Relaxed structures from a DFT study of C on Si's site next to Ga on Si's site in SiO2 (P3221)

They can include metastable forms, forms that only their symmetry keeps from distorting, and reference structures, such as a clean host or a free molecule. Many lattices were held, and may come from another functional. Learned potentials proposed many of the starting structures, and made any amorphous part.

A supercell with the defect (1 C, 1 Ga, 48 O and 22 Si atoms, net moment 1 μB), relaxed in r2SCAN:
72
Lattice="0 -8.5203 -5.416 0 8.5203 -5.416 9.8384 0 -5.416" pbc="T T T"
O 8.23 0.647 -13.758
O 6.283 -1.085 -13.336
O 8.801 3.152 -13.319
Si 9.713 -4.259 -12.624
Si 7.255 0.006 -12.644
Si 9.652 4.31 -12.614
O 8.771 -3.101 -12.028
O 6.304 1.123 -11.956
O 8.655 5.423 -12.014
O 8.15 -0.638 -11.463
O 5.82 3.631 -11.48
O 3.25 -0.507 -11.41
Si 3.73 -1.959 -10.862
Si 8.679 -2.023 -10.833
Si 6.287 2.242 -10.788
Si 8.61 6.525 -10.831
O 7.868 -6.033 -10.263
O 5.202 -1.801 -10.229
O 2.847 2.533 -10.233
O 7.75 2.465 -10.166
O 7.667 -2.571 -9.704
O 2.73 -2.474 -9.702
O 0.437 1.755 -9.609
O 5.265 1.806 -9.622
O 7.666 5.986 -9.637
O 5.226 -6.76 -9.203
Si 8.765 -6.514 -9.052
Si 6.204 -2.336 -9.078
Si 1.267 -2.25 -9.06
Si 3.791 2.041 -9.009
Si 8.702 1.95 -8.962
Si 6.198 6.256 -9.028
O 5.669 -3.743 -8.463
C 4.252 -6.709 -8.442
O 0.806 -3.643 -8.385
O 3.241 0.65 -8.403
O 5.655 4.902 -8.358
O 8.11 0.596 -8.328
O 6.282 -1.256 -7.887
O 1.326 -1.099 -7.924
O 3.78 3.166 -7.857
O 8.798 3.091 -7.827
O 3.931 -5.656 -7.728
Si 2.319 -0.014 -7.261
Si 4.858 -4.337 -7.221
Si 7.099 -0.028 -7.205
Si 4.669 4.345 -7.19
O 3.693 5.561 -6.713
O 1.418 -7.266 -6.631
O 3.837 -3.259 -6.615
O 6.041 1.021 -6.64
O 1.421 1.123 -6.534
O 3.243 -0.728 -6.15
O 0.809 -4.82 -6.01
O 8.049 -0.616 -6.017
O 0.647 3.642 -5.98
O 5.485 3.876 -5.91
Si 3.766 -2.093 -5.479
Si 1.359 -6.206 -5.395
Si 1.236 2.262 -5.411
Ga 6.179 2.318 -5.397
O 2.781 2.574 -4.92
O 5.212 -1.823 -4.822
O 0.26 6.738 -4.818
O 0.283 -1.767 -4.742
O 2.748 -2.581 -4.327
O 0.333 1.707 -4.194
Si 1.351 -2.214 -3.617
O 3.511 0.754 -2.866
O 0.838 -3.514 -2.82
O 1.568 -0.961 -2.611
Si 2.395 0.124 -1.782

A supercell with the defect (1 C, 1 Ga, 48 O and 22 Si atoms, net moment 1 μB), relaxed in HSE06:
72
Lattice="0 -8.5203 -5.416 0 8.5203 -5.416 9.8384 0 -5.416" pbc="T T T"
O 8.235 0.66 -13.745
O 6.295 -1.075 -13.343
O 8.826 3.16 -13.326
Si 9.718 -4.26 -12.625
Si 7.262 0.007 -12.643
Si 9.669 4.311 -12.613
O 8.779 -3.109 -12.021
O 8.67 5.409 -12
O 6.314 1.118 -11.948
O 8.153 -0.649 -11.472
O 5.829 3.625 -11.486
O 3.251 -0.518 -11.422
Si 3.725 -1.965 -10.864
Si 8.672 -2.03 -10.833
Si 6.284 2.239 -10.788
Si 8.611 6.518 -10.83
O 7.85 -6.029 -10.241
O 5.185 -1.801 -10.216
O 2.832 2.531 -10.227
O 7.734 2.467 -10.151
O 7.649 -2.575 -9.719
O 2.716 -2.48 -9.718
O 0.423 1.747 -9.625
O 5.25 1.805 -9.637
O 7.653 5.987 -9.649
O 5.203 -6.754 -9.215
Si 6.198 -2.331 -9.078
Si 1.266 -2.248 -9.059
Si 8.764 -6.51 -9.049
Si 3.784 2.047 -9.013
Si 8.698 1.953 -8.962
Si 6.196 6.263 -9.026
O 5.666 -3.732 -8.456
C 4.248 -6.7 -8.441
O 0.809 -3.635 -8.377
O 3.242 0.663 -8.393
O 8.114 0.604 -8.321
O 5.664 4.914 -8.346
O 6.292 -1.249 -7.896
O 1.343 -1.098 -7.93
O 3.786 3.178 -7.874
O 8.808 3.095 -7.834
O 3.945 -5.654 -7.723
Si 2.325 -0.014 -7.26
Si 4.864 -4.336 -7.216
Si 7.109 -0.031 -7.205
Si 4.675 4.344 -7.193
O 3.703 5.554 -6.709
O 1.423 -7.274 -6.628
O 3.848 -3.264 -6.602
O 6.059 1.011 -6.625
O 1.422 1.105 -6.523
O 3.254 -0.733 -6.161
O 0.81 -4.832 -6.018
O 8.061 -0.63 -6.031
O 0.668 3.633 -5.991
O 5.481 3.853 -5.921
Si 3.764 -2.093 -5.478
Si 1.353 -6.214 -5.399
Si 1.229 2.249 -5.417
Ga 6.182 2.312 -5.4
O 2.763 2.587 -4.899
O 5.197 -1.819 -4.804
O 0.248 6.739 -4.802
O 0.264 -1.769 -4.727
O 2.731 -2.573 -4.342
O 0.316 1.703 -4.209
Si 1.346 -2.206 -3.618
O 3.507 0.77 -2.861
O 0.849 -3.498 -2.807
O 1.576 -0.95 -2.624
Si 2.4 0.124 -1.785

A supercell with the defect (1 C, 1 Ga, 48 O and 22 Si atoms, net moment 1 μB), relaxed in PBEsol:
72
Lattice="0 -8.5203 -5.416 0 8.5203 -5.416 9.8384 0 -5.416" pbc="T T T"
O 8.224 0.628 -13.775
O 6.269 -1.105 -13.321
O 8.774 3.144 -13.304
Si 9.703 -4.256 -12.625
Si 7.246 0.002 -12.645
Si 9.641 4.31 -12.612
O 8.749 -3.088 -12.046
O 6.281 1.127 -11.972
O 8.642 5.445 -12.035
O 5.809 3.643 -11.474
O 8.151 -0.615 -11.446
O 3.251 -0.486 -11.396
Si 3.739 -1.949 -10.861
Si 8.686 -2.015 -10.832
Si 6.287 2.244 -10.792
Si 8.616 6.535 -10.83
O 7.868 -6.022 -10.278
O 5.225 -1.781 -10.243
O 2.86 2.543 -10.242
O 7.765 2.471 -10.186
O 7.691 -2.572 -9.681
O 2.753 -2.476 -9.682
O 0.443 1.751 -9.596
O 5.281 1.797 -9.605
O 7.693 5.969 -9.619
O 5.23 -6.777 -9.22
Si 8.757 -6.517 -9.054
Si 1.272 -2.251 -9.059
Si 6.211 -2.333 -9.075
Si 8.703 1.945 -8.964
Si 3.794 2.036 -9.005
Si 6.207 6.239 -9.029
C 4.241 -6.717 -8.468
O 5.672 -3.756 -8.482
O 0.805 -3.658 -8.398
O 3.244 0.628 -8.416
O 5.656 4.872 -8.372
O 8.106 0.579 -8.339
O 6.263 -1.261 -7.863
O 1.309 -1.105 -7.904
O 8.779 3.084 -7.814
O 3.763 3.153 -7.834
O 3.916 -5.663 -7.747
Si 2.319 -0.016 -7.255
Si 4.847 -4.341 -7.234
Si 7.089 -0.021 -7.196
Si 4.665 4.343 -7.183
O 3.686 5.574 -6.725
O 1.401 -7.252 -6.643
O 3.814 -3.256 -6.637
O 6.022 1.042 -6.646
O 1.419 1.142 -6.541
O 3.247 -0.715 -6.129
O 0.805 -4.797 -5.994
O 8.043 -0.591 -5.993
O 0.629 3.655 -5.957
O 5.488 3.895 -5.888
Si 3.775 -2.097 -5.48
Si 1.358 -6.198 -5.393
Si 1.26 2.279 -5.39
Ga 6.175 2.329 -5.399
O 2.804 2.571 -4.928
O 0.31 -1.764 -4.764
O 5.24 -1.83 -4.844
O 0.281 6.753 -4.835
O 2.775 -2.598 -4.307
O 0.352 1.696 -4.174
Si 1.359 -2.226 -3.617
O 3.503 0.739 -2.886
O 0.84 -3.541 -2.833
O 1.549 -0.972 -2.596
Si 2.388 0.127 -1.783

A supercell with the defect (1 C, 1 Ga, 48 O and 22 Si atoms, net moment 1 μB), relaxed in RPBE:
72
Lattice="0 -8.5203 -5.416 0 8.5203 -5.416 9.8384 0 -5.416" pbc="T T T"
O 8.218 0.605 -13.791
O 6.263 -1.126 -13.298
O 8.739 3.128 -13.265
Si 9.7 -4.261 -12.626
Si 7.245 -0.004 -12.639
Si 9.629 4.31 -12.615
O 8.74 -3.08 -12.064
O 8.642 5.471 -12.055
O 6.278 1.129 -11.971
O 5.798 3.656 -11.468
O 8.163 -0.6 -11.432
O 3.243 -0.476 -11.381
Si 3.75 -1.945 -10.861
Si 8.694 -2.014 -10.835
Si 6.29 2.252 -10.791
Si 8.636 6.552 -10.833
O 7.893 -6.001 -10.277
O 2.872 2.546 -10.252
O 5.245 -1.76 -10.249
O 7.777 2.489 -10.194
O 7.708 -2.588 -9.675
O 2.779 -2.502 -9.674
O 0.459 1.76 -9.558
O 5.295 1.791 -9.593
O 7.716 5.973 -9.617
O 5.213 -6.804 -9.209
Si 1.29 -2.268 -9.059
Si 6.219 -2.34 -9.075
Si 8.757 -6.519 -9.038
Si 8.709 1.941 -8.968
Si 3.796 2.029 -9.004
Si 6.219 6.236 -9.035
C 4.217 -6.729 -8.465
O 5.663 -3.769 -8.494
O 0.811 -3.685 -8.413
O 3.245 0.612 -8.422
O 8.114 0.558 -8.365
O 5.661 4.85 -8.407
O 1.312 -1.129 -7.887
O 6.267 -1.28 -7.847
O 3.751 3.147 -7.826
O 8.762 3.072 -7.799
O 3.884 -5.663 -7.746
Si 2.31 -0.014 -7.251
Si 4.83 -4.336 -7.235
Si 7.098 -0.024 -7.203
Si 4.668 4.347 -7.199
O 6.018 1.039 -6.666
O 3.691 5.588 -6.741
O 1.358 -7.263 -6.626
O 3.8 -3.233 -6.644
O 1.39 1.153 -6.564
O 3.241 -0.68 -6.097
O 0.806 -4.784 -5.983
O 8.067 -0.561 -5.985
O 0.626 3.683 -5.945
O 5.508 3.921 -5.901
Si 3.78 -2.076 -5.472
Si 1.354 -6.193 -5.38
Si 1.254 2.288 -5.404
Ga 6.191 2.338 -5.411
O 2.81 2.61 -4.958
O 5.259 -1.806 -4.854
O 0.33 -1.76 -4.782
O 0.312 6.762 -4.845
O 2.797 -2.589 -4.281
O 0.371 1.697 -4.166
Si 1.358 -2.24 -3.614
O 0.831 -3.582 -2.869
O 3.456 0.728 -2.899
O 1.503 -1 -2.557
Si 2.353 0.116 -1.767
